Relaxed point defects in Zn2TiO4 (I-42d)

Each is one defect in a periodic cell, named by the atoms that it adds and removes. Nearby atoms may have rearranged, and its site needn't be the most stable one. Unless it was free, the lattice is the bulk crystal's, which may come from another functional.

Zn in place of one O atom (O31Ti8Zn17, charge +2), loosely relaxed in r2SCAN:
56
Lattice="0 7.1274 -6.9019 7.1274 0 -6.9019 -7.1274 0 -6.9019" pbc="T T T"
Zn 1.778 6.248 -18.103
O 0.2 5.119 -17.973
O -2.07 6.921 -16.535
Zn -0.895 5.372 -16.396
Ti -3.578 7.114 -15.539
O 0.216 5.646 -14.809
Zn 1.838 4.571 -14.655
O -3.796 5.582 -14.552
O -0.201 1.681 -14.534
O 3.413 5.666 -14.501
O 1.658 3.369 -13.078
O -1.336 3.842 -13.071
Zn -2.798 5.348 -12.98
Zn 4.456 5.33 -12.906
Ti 0.063 2.631 -12.816
O 5.641 6.91 -12.795
O -1.412 6.795 -12.709
Zn -0.413 5.198 -11.842
O 3.296 5.138 -11.354
O 3.798 2.021 -11.321
O -3.362 2.078 -11.338
O -3.737 5.116 -11.34
Zn -1.838 0.883 -11.191
O -0.165 1.939 -11.174
Zn 1.66 6.191 -11.081
Ti 3.535 3.596 -10.406
Ti -3.536 3.591 -10.324
O 2.1 0.21 -9.634
Zn 0.94 1.794 -9.573
Zn -0.829 5.343 -9.509
O -1.928 7.017 -9.488
Zn -6.195 1.859 -9.413
O 2.04 3.386 -9.393
O 5.049 3.816 -9.383
O -5.029 3.398 -9.279
O -2.01 3.788 -9.343
Ti 3.598 0.043 -8.596
O -0.151 1.571 -7.964
O 0.189 5.494 -7.881
Zn -1.736 2.703 -7.763
Zn 5.147 2.742 -7.84
Zn 1.784 4.367 -7.754
O -3.26 1.453 -7.605
O 3.712 1.54 -7.53
Ti 0.032 0.07 -6.973
Ti -0.023 6.999 -6.933
O 1.501 3.367 -6.129
O -1.541 3.734 -6.122
Zn -4.293 1.726 -6.032
O 1.461 0.157 -5.856
O -5.69 0.285 -5.91
Zn 2.585 1.754 -5.948
Ti -0.012 3.578 -5.126
Zn -1.725 0.921 -4.239
O -0.176 2.083 -4.07
O 1.968 0.219 -2.639

Zn in place of one O atom (O31Ti8Zn17, charge +4), loosely relaxed in r2SCAN:
56
Lattice="0 7.1274 -6.9019 7.1274 0 -6.9019 -7.1274 0 -6.9019" pbc="T T T"
O 0.153 5.01 -17.973
O -2.26 6.889 -16.53
Zn -0.965 5.385 -16.416
Ti -3.73 7.008 -15.455
O 0.237 5.531 -14.872
Zn 1.964 4.609 -14.711
O 3.713 5.573 -14.724
O -0.201 1.71 -14.442
O -3.759 5.544 -14.413
Ti 0.128 7.014 -13.839
Ti 7.068 7.031 -13.734
O 1.629 3.457 -13.147
O -1.557 3.774 -13.124
Zn 2.595 1.728 -12.945
Zn 4.566 5.191 -12.945
Ti -0.031 2.868 -12.815
Zn -2.579 5.398 -12.827
O 5.607 6.849 -12.709
O -1.136 6.771 -12.417
O 3.345 5.171 -11.458
O -3.533 1.754 -11.426
Zn 2.767 6.977 -11.353
O -0.117 1.953 -11.254
O 3.575 2.08 -11.335
O -3.695 4.995 -11.292
Zn -5.343 6.081 -11.224
Zn -1.725 0.89 -11.123
Zn 0.031 6.936 -10.612
Ti -3.576 3.381 -10.451
Ti 3.402 3.671 -10.422
O 2.103 0.147 -9.699
O -1.816 6.964 -9.721
Zn 0.947 1.774 -9.586
O 4.983 3.808 -9.502
O -2.057 3.391 -9.427
O 1.929 3.457 -9.371
O -4.992 3.359 -9.318
Zn -6.261 1.967 -9.216
Zn -1.57 5.115 -8.868
Ti 3.66 0.041 -8.801
O -0.141 1.34 -7.989
O 0.044 5.597 -7.957
Zn 5.116 2.849 -7.889
O 3.766 1.506 -7.755
Zn -1.755 2.383 -7.759
Zn 1.678 4.499 -7.761
O -3.372 1.318 -7.52
Zn 2.602 1.89 -6.291
O 1.463 3.404 -6.161
O -1.5 3.555 -6.186
O 1.662 0.154 -6.018
O -5.634 0.082 -5.926
Ti -0.013 3.47 -5.104
Zn -1.971 1.128 -4.486
O -0.15 1.906 -4.031
O 1.75 0.111 -2.719

Zn in place of one O atom (O31Ti8Zn17, charge -2), relaxed in r2SCAN:
56
Lattice="0 7.1274 -6.9019 7.1274 0 -6.9019 -7.1274 0 -6.9019" pbc="T T T"
O 0.185 5.095 -17.967
Zn 1.807 6.201 -18.041
O -1.957 6.936 -16.503
Zn -0.859 5.344 -16.355
Ti -3.479 7.06 -15.506
O -0.094 1.444 -14.909
O 0.244 5.563 -14.787
Zn 1.797 4.355 -14.618
O 3.39 5.45 -14.57
O -3.743 5.561 -14.491
Ti -0.041 0.017 -13.761
Ti 0.218 7.019 -13.675
O -1.601 3.595 -13.3
O 1.577 3.214 -13.095
Zn 4.508 5.313 -13.014
Zn -2.595 5.235 -12.91
O -1.501 6.886 -12.806
O 5.506 7.006 -12.821
Ti -0.095 3.294 -12.309
Zn 1.933 6.365 -11.564
O 3.429 5.07 -11.412
Zn -0.235 5.652 -11.434
O 3.809 1.976 -11.324
O -3.367 2.112 -11.321
O -3.741 5.073 -11.312
Zn -1.82 0.917 -11.184
O -0.265 2.044 -10.954
Ti 3.544 3.543 -10.413
Ti -3.567 3.582 -10.244
O 1.916 0.198 -9.565
O 5.104 3.781 -9.485
Zn 0.844 1.846 -9.385
O -5.144 3.312 -9.368
O 1.974 3.469 -9.447
Zn -1.183 5.469 -9.374
O -2.142 3.69 -9.146
Ti 3.252 0.09 -8.309
Zn 5.413 2.523 -8.033
O 3.657 1.847 -7.774
Zn 1.729 4.548 -7.85
O 0.086 5.609 -7.8
O -0.142 1.483 -7.738
Zn -1.755 2.52 -7.655
O -3.376 1.433 -7.58
O 2.077 0.29 -6.488
O 1.494 3.509 -6.198
Zn 2.797 2.093 -6.089
O -1.526 3.716 -6.13
Zn -4.425 1.657 -5.972
O -5.649 0.135 -5.841
Ti -0.002 3.569 -5.158
O -0.158 2.007 -4.223
Zn -1.725 0.721 -4.109
O 2.267 0.137 -2.85
Zn 1.004 1.593 -2.717
O -2.326 0.016 -2.361

Zn in place of one O atom (O31Ti8Zn17, charge -4), loosely relaxed in r2SCAN:
56
Lattice="0 7.1274 -6.9019 7.1274 0 -6.9019 -7.1274 0 -6.9019" pbc="T T T"
O 0.161 5.172 -18.038
O -2.028 6.905 -16.634
Zn -0.897 5.359 -16.411
Ti -3.249 7.047 -15.216
O 0.339 5.523 -14.96
O -0.034 1.406 -14.896
Zn 1.811 4.309 -14.607
O 3.401 5.405 -14.55
O -3.754 5.467 -14.349
O -1.777 6.955 -13.985
Ti 0.118 7.018 -13.896
Ti 7.094 7.103 -13.779
O -1.527 3.394 -13.272
O 1.508 3.303 -13.002
Zn 4.47 5.341 -12.963
Zn 2.657 1.738 -12.865
Zn -2.344 5.308 -12.827
O 5.508 7.024 -12.835
Ti -0.13 3.58 -12.176
Zn -0.359 5.992 -11.593
O 3.814 1.936 -11.307
O -3.428 2.081 -11.345
O -3.765 5.035 -11.315
O 3.456 4.985 -11.35
Zn -1.824 0.976 -11.208
Zn -5.289 6.197 -11.178
O -0.285 2.151 -10.975
Zn 1.797 6.008 -10.924
Ti 3.596 3.483 -10.345
Ti -3.585 3.561 -10.266
O 1.985 0.233 -9.637
Zn 0.871 1.86 -9.453
Zn -1.068 5.428 -9.459
O -5.144 3.316 -9.372
O 1.998 3.483 -9.434
O 5.136 3.749 -9.409
O -2.111 3.715 -9.218
O -2.244 7.098 -9.098
Ti 3.237 0.051 -8.286
Zn 5.433 2.404 -8.02
O -0.079 1.653 -7.801
O 3.628 1.83 -7.773
Zn 1.769 4.505 -7.779
O 0.102 5.547 -7.785
Zn -1.773 2.555 -7.667
O -3.516 1.662 -7.626
O 1.97 0.231 -6.631
Zn 2.684 1.946 -6.081
O 1.486 3.46 -6.139
O -1.562 3.719 -6.099
O -5.672 0.191 -5.827
Ti -0.018 3.587 -5.132
Zn -1.707 0.703 -4.064
O -0.148 2.158 -4.043
Zn 1.116 1.522 -2.702
O 2.348 0.072 -2.546

Zn in place of one O atom (O31Ti8Zn17, charge +3, atomic moments summing to 0.6 μB), loosely relaxed in r2SCAN:
56
Lattice="0 7.1274 -6.9019 7.1274 0 -6.9019 -7.1274 0 -6.9019" pbc="T T T"
O 0.169 5.01 -17.975
O -2.18 6.91 -16.496
Zn -0.946 5.375 -16.422
Ti -3.65 7.037 -15.416
O 0.235 5.526 -14.872
Zn 1.955 4.599 -14.698
O 3.693 5.56 -14.721
O -0.188 1.72 -14.435
O -3.766 5.529 -14.427
Ti 0.088 7.037 -13.874
Ti 7.089 7.046 -13.722
O 1.641 3.462 -13.12
O -1.57 3.766 -13.121
Zn 4.578 5.222 -12.974
Zn 2.625 1.739 -12.917
Ti -0.032 2.885 -12.804
Zn -2.607 5.392 -12.845
O 5.621 6.871 -12.712
O -1.29 6.856 -12.608
O -3.574 1.739 -11.397
O 3.4 5.196 -11.445
O -0.14 1.95 -11.261
O 3.618 2.093 -11.32
O -3.711 4.966 -11.299
Zn 2.594 6.919 -11.313
Zn -5.332 6.084 -11.216
Zn -1.77 0.892 -11.132
Zn 0.027 6.604 -10.651
Ti -3.601 3.368 -10.427
Ti 3.432 3.681 -10.425
O 2.076 0.154 -9.697
O -1.908 7.012 -9.714
Zn 0.947 1.794 -9.611
O 5.01 3.796 -9.491
O -2.072 3.403 -9.419
O 1.944 3.465 -9.393
Zn -6.262 1.892 -9.259
O -5.022 3.346 -9.305
Zn -1.488 5.149 -9.035
Ti 3.616 0.04 -8.76
O -0.122 1.388 -8.011
Zn 5.131 2.819 -7.888
O 0.023 5.589 -7.909
Zn 1.678 4.512 -7.787
O 3.751 1.517 -7.724
Zn -1.733 2.43 -7.741
O -3.334 1.358 -7.482
Zn 2.584 1.88 -6.259
O 1.458 3.409 -6.184
O -1.501 3.573 -6.161
O 1.64 0.145 -6.052
O -5.613 0.096 -5.907
Ti -0.004 3.465 -5.105
Zn -1.908 1.122 -4.445
O -0.113 1.89 -4.065
O 1.862 0.159 -2.599

Zn in place of one O atom (O31Ti8Zn17, charge +1, atomic moments summing to 0.8 μB), relaxed in r2SCAN:
56
Lattice="0 7.1274 -6.9019 7.1274 0 -6.9019 -7.1274 0 -6.9019" pbc="T T T"
Zn 1.765 6.244 -18.098
O 0.193 5.102 -17.961
O -2.058 6.895 -16.564
Zn -0.901 5.34 -16.38
Ti -3.572 7.104 -15.584
O 0.222 5.615 -14.804
O -0.183 1.741 -14.592
Zn 1.861 4.542 -14.635
O -3.805 5.597 -14.572
O 3.418 5.674 -14.492
O 1.799 3.3 -13.14
O -1.492 3.797 -13.077
Zn -2.811 5.323 -12.996
Zn 4.457 5.35 -12.89
O 5.627 6.937 -12.794
Ti 0.109 2.714 -12.749
O -1.413 6.778 -12.707
Zn -0.437 5.078 -11.851
O 3.812 1.99 -11.32
O -3.378 2.072 -11.313
O -3.747 5.126 -11.337
O 3.285 5.133 -11.344
Zn -1.816 0.911 -11.19
O -0.182 1.975 -11.097
Zn 1.611 6.156 -11.087
Ti 3.523 3.573 -10.42
Ti -3.523 3.604 -10.327
O 2.08 0.198 -9.62
Zn 0.936 1.792 -9.543
Zn -0.815 5.393 -9.514
O -1.939 7.05 -9.469
Zn -6.199 1.871 -9.409
O 2.039 3.39 -9.379
O 5.027 3.795 -9.395
O -5.019 3.413 -9.303
O -2.002 3.82 -9.332
Ti 3.583 0.052 -8.587
O -0.15 1.552 -7.927
O 0.185 5.581 -7.87
Zn -1.727 2.706 -7.774
Zn 5.15 2.735 -7.819
Zn 1.754 4.417 -7.764
O -3.218 1.424 -7.641
O 3.675 1.549 -7.532
Ti 0.033 0.035 -6.955
Ti -0.023 7.11 -6.919
Zn -4.254 1.677 -6.059
O 1.498 3.383 -6.148
O -1.546 3.745 -6.132
O -5.653 0.245 -5.899
Zn 2.579 1.765 -5.931
O 1.467 0.154 -5.847
Ti -0.013 3.581 -5.14
Zn -1.704 0.897 -4.243
O -0.163 2.081 -4.096
O 1.974 0.229 -2.68

Zn in place of one O atom (O31Ti8Zn17, charge -3, atomic moments summing to 0.7 μB), loosely relaxed in r2SCAN:
56
Lattice="0 7.1274 -6.9019 7.1274 0 -6.9019 -7.1274 0 -6.9019" pbc="T T T"
O 0.171 5.14 -18.031
O -2.012 6.924 -16.603
Zn -0.896 5.355 -16.417
Ti -3.287 7.032 -15.247
O 0.342 5.515 -14.961
O -0.046 1.463 -14.844
Zn 1.828 4.327 -14.599
O 3.421 5.417 -14.524
O -3.826 5.451 -14.436
Ti 0.111 7.047 -13.967
O -1.806 6.842 -13.911
Ti 7.084 7.106 -13.794
O -1.471 3.627 -13.163
O 1.533 3.333 -12.975
Zn 4.51 5.319 -12.958
Zn 2.63 1.729 -12.862
Zn -2.494 5.334 -12.862
O 5.524 7.012 -12.822
Ti -0.033 3.662 -12.051
Zn -0.321 6.132 -11.586
O -3.421 2.074 -11.37
O 3.8 1.939 -11.305
O -3.752 5.042 -11.35
O 3.528 4.96 -11.321
Zn -1.819 0.969 -11.205
Zn -5.302 6.193 -11.174
O -0.268 2.143 -11.008
Zn 1.862 5.925 -10.96
Ti -3.595 3.549 -10.298
Ti 3.621 3.463 -10.304
O 2.02 0.22 -9.631
Zn 0.886 1.822 -9.489
Zn -1.104 5.38 -9.506
O -5.131 3.322 -9.366
O 1.987 3.458 -9.449
O 5.16 3.736 -9.371
O -2.129 3.689 -9.25
O -2.226 7.051 -9.141
Ti 3.286 0.052 -8.285
O -0.157 1.61 -7.892
Zn 5.475 2.55 -7.86
Zn 1.688 4.488 -7.806
O 0.065 5.568 -7.848
O 3.718 1.811 -7.733
Zn -1.812 2.562 -7.679
O -3.523 1.618 -7.618
O 1.937 0.254 -6.67
O 1.455 3.428 -6.168
Zn 2.678 1.937 -6.095
O -1.545 3.685 -6.102
O -5.677 0.167 -5.838
Ti -0.018 3.551 -5.115
Zn -1.762 0.755 -4.048
O -0.141 2.103 -4.035
O 2.317 0.055 -2.601
Zn 1.113 1.546 -2.644

Ti in place of one O atom (O31Ti9Zn16, charge +2), loosely relaxed in r2SCAN:
56
Lattice="0 7.1274 -6.9019 7.1274 0 -6.9019 -7.1274 0 -6.9019" pbc="T T T"
Zn 1.742 6.184 -18.08
O 0.157 5.011 -17.998
Zn -1.004 5.348 -16.461
O -2.146 6.953 -16.519
Ti -3.736 7.111 -15.666
Ti 3.726 7.113 -15.578
O 0.164 5.647 -14.91
O -0.161 1.593 -14.651
Zn 1.807 4.605 -14.736
Zn -1.801 2.652 -14.561
O -3.78 5.671 -14.563
O 3.444 5.658 -14.487
Ti 7.112 7.1 -13.782
Zn 2.441 1.839 -13.019
O 1.49 3.583 -13.045
O -1.565 3.837 -13.025
Zn 4.695 5.281 -13.013
Zn -2.69 5.451 -12.95
O 5.634 6.96 -12.743
O -1.284 6.89 -12.548
Ti -0.105 3.65 -11.993
Zn 1.868 5.343 -11.897
O 3.565 2.149 -11.438
O -3.736 5.13 -11.356
O -3.424 2.014 -11.321
O 3.644 5.072 -11.348
Zn -1.778 0.95 -11.184
O -0.182 2.113 -11.044
Ti 0.27 6.918 -10.926
Ti -3.588 3.58 -10.39
Ti 3.601 3.581 -10.293
O -1.81 7.046 -9.691
O 2.177 0.194 -9.635
Zn -0.789 5.032 -9.603
Zn 1.022 1.783 -9.517
O -5.106 3.461 -9.369
Zn -6.299 2.004 -9.31
O 2.041 3.457 -9.349
O -2.157 3.708 -9.278
O 5.143 3.655 -9.323
O -0.212 1.507 -8.001
O 0.081 5.553 -7.866
Zn -1.876 2.531 -7.779
O -3.527 1.435 -7.677
Zn 1.727 4.502 -7.728
O 3.771 1.47 -7.618
Ti -0.008 0.018 -7.017
O 1.536 3.338 -6.171
O -1.477 3.58 -6.177
Zn 2.669 1.723 -6.037
O -5.639 0.159 -5.864
O 1.389 0.214 -5.827
Ti 0.033 3.474 -5.17
Zn -2.068 1.081 -4.349
O -0.159 1.865 -4.162
O 1.686 0.142 -2.822

Ti in place of one O atom (O31Ti9Zn16, charge +4), loosely relaxed in r2SCAN:
56
Lattice="0 7.1274 -6.9019 7.1274 0 -6.9019 -7.1274 0 -6.9019" pbc="T T T"
Zn 1.76 6.197 -18.095
O 0.153 5.05 -17.973
O -2.25 6.948 -16.493
Zn -1.057 5.357 -16.425
Ti 3.818 7.076 -15.686
O 0.152 5.624 -14.879
Zn 1.859 4.686 -14.692
O -0.185 1.609 -14.566
O 3.565 5.629 -14.611
O -3.781 5.717 -14.531
Ti 0.058 7.11 -13.892
Zn 2.234 1.867 -12.951
O 1.383 3.65 -13.007
O -1.639 3.817 -13.009
Zn 4.553 5.217 -12.966
Zn -2.677 5.491 -12.934
O 5.623 6.825 -12.741
O -1.302 7.047 -12.548
Ti -0.17 3.459 -12.055
O 3.453 2.031 -11.361
O 3.448 4.992 -11.36
Zn 1.616 5.457 -11.397
O -3.405 2.004 -11.347
O -3.706 5.167 -11.345
Zn -1.826 0.844 -11.209
O -0.147 1.928 -11.119
Ti -3.496 3.594 -10.452
Ti 3.546 3.51 -10.283
O -1.493 6.951 -9.727
O 2.208 0.12 -9.606
O -1.866 3.712 -9.584
Zn -0.408 4.997 -9.608
Zn 1.056 1.701 -9.542
O 1.982 3.429 -9.318
O -4.896 3.471 -9.259
O 5.076 3.688 -9.309
Zn -6.174 2.124 -9.093
Ti -3.793 0.048 -8.685
O -0.141 1.469 -7.978
Zn -1.739 2.624 -8.033
O 0.139 5.418 -7.792
Zn 5.27 2.648 -7.688
O 3.777 1.361 -7.645
Zn 1.842 4.438 -7.643
O -3.389 1.466 -7.487
Ti -0.05 7.03 -6.9
O -1.546 3.425 -6.165
O 1.575 3.269 -6.107
Zn 2.676 1.591 -6.016
O -5.66 0.106 -5.915
O 1.338 0.087 -5.629
Zn -2.289 1.587 -5.637
Ti 0.063 3.572 -5.184
O -0.093 2.085 -4.017
Ti -0.088 0.253 -3.911
O 1.573 0.22 -2.75

Ti in place of one O atom (O31Ti9Zn16, charge +6), loosely relaxed in r2SCAN:
56
Lattice="0 7.1274 -6.9019 7.1274 0 -6.9019 -7.1274 0 -6.9019" pbc="T T T"
O 0.124 5.062 -17.968
O -2.376 6.951 -16.474
Zn -1.038 5.422 -16.4
Ti -3.807 7.098 -15.343
O 0.262 5.562 -14.901
Zn 2.034 4.665 -14.75
O 3.801 5.632 -14.842
O -0.282 1.721 -14.376
O -3.808 5.598 -14.407
Ti 0.125 7.028 -13.894
Ti 7.016 7.017 -13.668
O 1.569 3.504 -13.21
O -1.645 3.825 -13.117
Zn 4.582 5.172 -13.027
Zn 2.416 1.783 -12.828
Ti -0.099 2.947 -12.807
Zn -2.646 5.447 -12.82
O 5.573 6.832 -12.624
O -1.222 6.957 -12.517
O 3.374 5.122 -11.524
O -3.546 1.728 -11.423
O -0.098 1.976 -11.27
O 3.524 2.003 -11.219
O -3.685 5.073 -11.244
Zn -5.354 6.119 -11.208
Zn 2.898 6.925 -11.243
Zn -1.707 0.926 -11.081
Ti -3.579 3.407 -10.505
Ti 3.416 3.668 -10.405
O -1.487 6.905 -9.801
O 2.116 0.13 -9.659
Zn 1.017 1.798 -9.632
O -2.027 3.411 -9.528
O 4.982 3.824 -9.464
O -4.953 3.363 -9.319
O 1.945 3.488 -9.347
Ti 3.764 0.071 -8.979
Zn -6.243 2.057 -8.994
Zn -1.42 5.099 -8.951
O -0.075 1.369 -8.01
Zn -1.717 2.402 -7.944
Zn 5.037 2.834 -7.862
O 3.738 1.405 -7.763
Zn 1.684 4.468 -7.72
O -0.012 5.461 -7.714
O -3.289 1.332 -7.298
Zn 2.62 1.792 -6.259
O -1.532 3.379 -6.129
O 1.514 3.356 -6.089
O -5.646 0.076 -5.927
O 1.336 0.176 -5.574
Zn -2.161 1.536 -5.422
Ti 0.029 3.548 -5.097
Ti 0.006 0.185 -3.953
O -0.137 1.984 -3.935
O 1.619 0.176 -2.694

Ti in place of one O atom (O31Ti9Zn16, charge -2), loosely relaxed in r2SCAN:
56
Lattice="0 7.1274 -6.9019 7.1274 0 -6.9019 -7.1274 0 -6.9019" pbc="T T T"
Zn 1.752 6.181 -18.087
O 0.156 5.023 -18.021
Zn -1.011 5.333 -16.476
O -2.005 7.023 -16.495
Ti 3.62 7.125 -15.656
Ti -3.555 7.102 -15.492
O 0.189 5.556 -15.004
O -0.15 1.384 -14.864
Zn 1.812 4.542 -14.761
O 3.463 5.616 -14.59
O -3.606 5.639 -14.388
Ti -0.005 7.026 -13.887
O 1.421 3.493 -13.212
O -1.629 3.572 -13.156
Zn 2.35 1.849 -13.051
Zn 4.579 5.327 -13.016
Zn -2.336 5.406 -12.676
O 5.617 6.977 -12.731
Ti -0.112 3.882 -12.156
O 3.351 2.229 -11.401
Ti -0.252 6.75 -11.432
O -3.377 2.017 -11.335
O -3.782 5.079 -11.312
O 3.691 5.146 -11.281
Zn 1.855 5.636 -11.285
Zn -1.659 1.069 -11.166
O -0.148 2.287 -11.02
Ti -3.564 3.541 -10.342
Ti 3.533 3.631 -10.272
O 2.05 0.242 -9.67
Zn -0.69 4.948 -9.667
Zn -6.106 1.671 -9.477
Zn 0.926 1.893 -9.462
O -5.134 3.346 -9.419
O 5.159 3.588 -9.44
O -2.164 3.665 -9.193
O 2.128 3.465 -9.142
O -0.116 1.604 -7.863
Zn 5.389 2.522 -7.81
O 0.108 5.465 -7.801
Zn -1.812 2.483 -7.68
O 3.755 1.435 -7.638
O -3.55 1.539 -7.643
Zn 1.877 4.584 -7.565
Ti -0.032 7.035 -6.895
O 1.564 3.34 -6.09
O -1.544 3.618 -6.074
O -1.677 0.249 -5.958
Zn 2.663 1.662 -6.021
O -5.656 0.129 -5.884
O 1.461 0.174 -5.794
Ti 0.028 3.458 -5.145
Zn -2.145 1.34 -4.42
O -0.163 1.86 -4.175
O -2.055 0.018 -2.951
O 2.065 0.017 -2.715

Ti in place of one O atom (O31Ti9Zn16, charge +3, atomic moments summing to 0.9 μB), loosely relaxed in r2SCAN:
56
Lattice="0 7.1274 -6.9019 7.1274 0 -6.9019 -7.1274 0 -6.9019" pbc="T T T"
O 0.184 5.044 -17.969
Zn -1.004 5.286 -16.419
O -2.024 6.963 -16.447
Ti 3.718 7.077 -15.614
O 0.211 5.586 -14.902
O -0.171 1.459 -14.728
Zn 1.854 4.565 -14.685
O 3.497 5.611 -14.555
O -3.715 5.602 -14.509
Ti 0.051 7.106 -13.977
O 1.381 3.555 -13.059
O -1.531 3.759 -13.044
Zn 2.196 1.821 -12.945
Zn -2.676 5.331 -12.931
Zn 4.475 5.258 -12.901
O -1.467 7.02 -12.814
O 5.61 6.825 -12.73
Ti -0.087 3.548 -12.003
O -3.363 2.005 -11.389
O 3.411 2.06 -11.351
O -3.732 5.1 -11.355
O 3.346 5.055 -11.326
Zn -1.782 0.86 -11.194
Zn -5.344 6.185 -11.182
O -0.115 1.966 -11.143
Zn 1.65 5.932 -10.995
Ti -3.492 3.553 -10.431
Ti 3.5 3.554 -10.288
O -1.787 6.905 -9.76
Zn -0.469 5.139 -9.666
O 2.135 0.119 -9.587
Zn 1.039 1.733 -9.558
O -1.859 3.751 -9.581
O -4.903 3.392 -9.276
O 1.963 3.443 -9.307
O 5.056 3.668 -9.332
Zn -6.012 1.849 -9.212
Ti -3.54 0.018 -8.55
O -0.122 1.526 -7.981
Zn -1.666 2.738 -8.004
O 0.125 5.441 -7.841
Zn 5.348 2.592 -7.733
O 3.757 1.394 -7.61
Zn 1.822 4.462 -7.646
O -3.334 1.556 -7.451
Ti -0.052 6.999 -6.887
O 1.542 3.289 -6.108
O -1.55 3.494 -6.122
Zn 2.628 1.613 -6.005
O -5.638 0.059 -5.919
Zn -2.361 1.679 -5.693
O 1.206 0.173 -5.636
Ti 0.064 3.541 -5.124
Ti -0.596 0.297 -4.16
O -0.059 2.07 -3.961
O 2.083 0.168 -2.66

Ti in place of one O atom (O31Ti9Zn16, charge +1, atomic moments summing to 0.9 μB), loosely relaxed in r2SCAN:
56
Lattice="0 7.1274 -6.9019 7.1274 0 -6.9019 -7.1274 0 -6.9019" pbc="T T T"
O 0.125 5.012 -18.017
Zn 1.721 6.192 -18.034
O -2.119 6.958 -16.582
Zn -1.051 5.317 -16.493
Ti -3.683 7.107 -15.679
Ti 3.459 7.104 -15.303
O 0.08 5.59 -14.925
O -0.165 1.545 -14.725
Zn 1.667 4.495 -14.722
O -3.758 5.656 -14.584
Zn -1.76 2.639 -14.522
O 3.214 5.633 -14.149
Ti 7.117 7.113 -13.779
O 1.51 3.382 -13.08
Zn 2.577 1.74 -12.954
O -1.503 3.865 -13.027
Zn 4.791 5.278 -12.97
Zn -2.661 5.459 -12.975
O 5.609 7.009 -12.76
O -1.315 6.92 -12.625
Zn 2.102 5.264 -12.196
Ti -0.026 3.76 -11.99
O 3.692 1.959 -11.358
O -3.761 5.162 -11.407
O -3.389 2.087 -11.313
O 3.767 4.919 -11.316
Zn -1.746 1.017 -11.194
Ti 0.597 6.93 -11.2
O -0.201 2.218 -11.034
Ti -3.576 3.655 -10.388
Ti 3.654 3.445 -10.278
Zn -0.872 5.286 -9.682
O 1.992 0.143 -9.504
Zn 0.967 1.829 -9.52
O 2.063 3.435 -9.363
O -5.119 3.486 -9.405
O -2.196 6.89 -9.4
Zn -6.215 1.937 -9.325
O 5.186 3.589 -9.304
O -2.192 3.86 -9.252
O -0.324 1.532 -8.091
O 0.093 5.604 -7.889
Zn -1.904 2.609 -7.823
Zn 1.715 4.536 -7.792
O -3.502 1.445 -7.698
O 3.731 1.579 -7.568
Ti -0.089 0.034 -7.117
O 1.495 3.425 -6.19
O -1.46 3.571 -6.193
O 1.371 0.409 -6.067
Zn 2.668 1.882 -6
O -5.65 0.15 -5.829
Ti 0.018 3.451 -5.152
O -0.095 1.827 -4.155
Zn -1.956 0.81 -4.113
O 1.834 0.171 -2.857

Ti in place of one O atom (O31Ti9Zn16, charge +5, atomic moments summing to 0.9 μB), loosely relaxed in r2SCAN:
56
Lattice="0 7.1274 -6.9019 7.1274 0 -6.9019 -7.1274 0 -6.9019" pbc="T T T"
O 0.128 5.061 -17.953
O -2.326 6.961 -16.462
Zn -1.03 5.416 -16.402
Ti -3.765 7.121 -15.322
O 0.261 5.55 -14.898
O 3.776 5.62 -14.8
Zn 2.023 4.65 -14.742
O -0.265 1.735 -14.406
O -3.815 5.591 -14.408
Ti 0.104 7.031 -13.908
Ti 7.044 7.031 -13.709
O 1.573 3.513 -13.185
O -1.636 3.819 -13.106
Zn 4.6 5.179 -12.999
Zn 2.449 1.792 -12.839
Ti -0.094 2.928 -12.823
Zn -2.656 5.445 -12.839
O 5.605 6.84 -12.659
O -1.29 6.955 -12.613
O 3.383 5.154 -11.502
O -3.543 1.723 -11.428
O -0.106 1.967 -11.282
O -3.698 5.051 -11.265
O 3.528 2.04 -11.221
Zn -5.358 6.111 -11.217
Zn 2.835 6.935 -11.18
Zn -1.716 0.905 -11.098
Ti -3.578 3.398 -10.506
Ti 3.406 3.689 -10.393
O -1.612 6.883 -9.79
O 2.114 0.131 -9.678
Zn 1.015 1.794 -9.65
O -2.025 3.408 -9.523
O 1.92 3.496 -9.361
O 4.959 3.839 -9.435
O -4.941 3.374 -9.317
Zn -6.253 2.032 -9.1
Ti 3.745 0.053 -8.944
Zn -1.45 5.099 -8.933
O -0.06 1.383 -8.024
Zn -1.704 2.412 -7.923
Zn 5.035 2.826 -7.851
O 0.004 5.478 -7.756
O 3.726 1.413 -7.749
Zn 1.691 4.467 -7.714
O -3.27 1.368 -7.28
Zn 2.578 1.751 -6.249
O 1.524 3.35 -6.098
O -1.52 3.405 -6.126
O -5.638 0.091 -5.929
O 1.33 0.15 -5.607
Zn -2.09 1.581 -5.343
Ti 0.049 3.519 -5.067
Ti -0.067 0.049 -3.988
O -0.125 2.002 -3.966
O 1.753 0.226 -2.591
